Crystal record: In3Sc2Os (P4/mmm)

In3Sc2Os was modelled from Mg3Sc2Ru (P4/mmm; itself a constructed crystal) by replacing Ru by Os, then replacing Mg by In.

How was it computed?
r2SCAN: meta-GGA DFT (our DFT code), gave the structure
HSE06: hybrid DFT (our DFT code), relaxed for itself
PBEsol: plane-wave DFT (our DFT code), relaxed for itself
SevenNet-0: machine-learned potential, relaxed for itself

Computing times, on virtual CPUs of a shared Intel Xeon server
Method | k-points | One run
r2SCAN (our DFT code) | 12×12×3 | 2.1 min on 1 CPU
r2SCAN (VASP) | 12×12×3 | not given
PBEsol (our DFT code) | 12×12×3 | 82 s on 1 CPU
r2SCAN+SOC (our DFT code) | 12×12×3 | 2.8 min on 2 CPUs
HSE06 (our DFT code) | 10×10×3 | 99 s on 6 CPUs
SevenNet-0 | n/a | under 1 s on 1 CPU
One run is the wall time to compute the 6-atom cell from scratch, at fixed geometry with those k-points, plus any analysis of its bands, orbitals and charges, which differs between methods.

A machine-learned potential finds that this structure, once disturbed, distorts and gains at least 11 meV per atom. HSE06 tends to make a metal's bands too wide and its moments too large, so a GGA is often nearer to measurement. The density of states is a broadened average over interpolated bands, and can be 20% or more from the value at the Fermi level itself.

Where are the atoms?
The crystal is tetragonal (P4/mmm). Its primitive cell in POSCAR format:
In3Sc2Os
1.0
3.1937 0 0
0 3.1937 0
0 0 13.0263
In Sc Os
3 2 1
Direct
0 0 0
0.5 0.5 0.2016
0.5 0.5 0.7984
0 0 0.3803
0 0 0.6197
0.5 0.5 0.5

What is known of its stability?
At 0 K, r2SCAN finds a vibration that is very soft or unstable, though HSE06 finds no imaginary vibration at the zone centre.

What does the calculation predict?
Method | Formation energy (eV/atom) | Volume per atom (Å³) | Density of states at E_F (states/eV per atom) | Highest phonon at Γ (cm⁻¹)
r2SCAN | −0.357 | 22.14 | 0.47 | 298
HSE06 | −0.371 | 22.15 | 0.35 | 308
PBEsol | −0.302 | 21.51 | 0.52 | 297
SevenNet-0 | −0.348 | 22.03 | n/a | 236

It has no band gap in r2SCAN. It has none in HSE06 either.